Relaxed crystal structures

LaMgSn (I4/mmm), relaxed in r2SCAN:
{"group": "I4/mmm", "cell": {"a": 4.582, "c": 16.574}, "sites": [["La", "4e", 0, 0, 0.3353], ["Mg", "4c", 0, 0.5, 0], ["Sn", "4e", 0, 0, 0.1296]]}

LaAuAl4Si2 (R-3m), relaxed in r2SCAN:
{"group": "R-3m", "cell": {"a": 4.216, "c": 31.842}, "sites": [["La", "3b", 0, 0, 0.5], ["Au", "3a", 0, 0, 0], ["Al", "6c", 0, 0, 0.3077], ["Al", "6c", 0, 0, 0.0818], ["Si", "6c", 0, 0, 0.227]]}

LaAgAl4Ge2 (R-3m), relaxed in r2SCAN:
{"group": "R-3m", "cell": {"a": 4.251, "c": 32.067}, "sites": [["La", "3b", 0, 0, 0.5], ["Ag", "3a", 0, 0, 0], ["Al", "6c", 0, 0, 0.3086], ["Al", "6c", 0, 0, 0.081], ["Ge", "6c", 0, 0, 0.2263]]}

LaCuAl4Ge2 (R-3m), relaxed in r2SCAN:
{"group": "R-3m", "cell": {"a": 4.164, "c": 31.648}, "sites": [["La", "3b", 0, 0, 0.5], ["Cu", "3a", 0, 0, 0], ["Al", "6c", 0, 0, 0.3112], ["Al", "6c", 0, 0, 0.0774], ["Ge", "6c", 0, 0, 0.2276]]}

LiLaAl4Ge2 (R-3m), relaxed in PBEsol:
{"group": "R-3m", "cell": {"a": 4.196, "c": 31.658}, "sites": [["La", "3b", 0, 0, 0.5], ["Li", "3a", 0, 0, 0], ["Al", "6c", 0, 0, 0.3098], ["Al", "6c", 0, 0, 0.0804], ["Ge", "6c", 0, 0, 0.2257]]}

LiLaSnGe (Cmcm), relaxed in r2SCAN:
{"group": "Cmcm", "cell": {"a": 4.506, "b": 18.652, "c": 4.344}, "sites": [["La", "4c", 0, 0.097, 0.25], ["Li", "4c", 0, 0.3338, 0.25], ["Ge", "4c", 0, 0.4642, 0.25], ["Sn", "4c", 0, 0.7513, 0.25]]}

LiLaSnSi (Cmcm), relaxed in r2SCAN:
{"group": "Cmcm", "cell": {"a": 4.477, "b": 18.661, "c": 4.272}, "sites": [["La", "4c", 0, 0.095, 0.25], ["Li", "4c", 0, 0.3367, 0.25], ["Si", "4c", 0, 0.4683, 0.25], ["Sn", "4c", 0, 0.7519, 0.25]]}

LiLaPbSi (Cmcm), relaxed in r2SCAN:
{"group": "Cmcm", "cell": {"a": 4.581, "b": 18.807, "c": 4.32}, "sites": [["La", "4c", 0, 0.0918, 0.25], ["Li", "4c", 0, 0.3381, 0.25], ["Si", "4c", 0, 0.4689, 0.25], ["Pb", "4c", 0, 0.7533, 0.25]]}
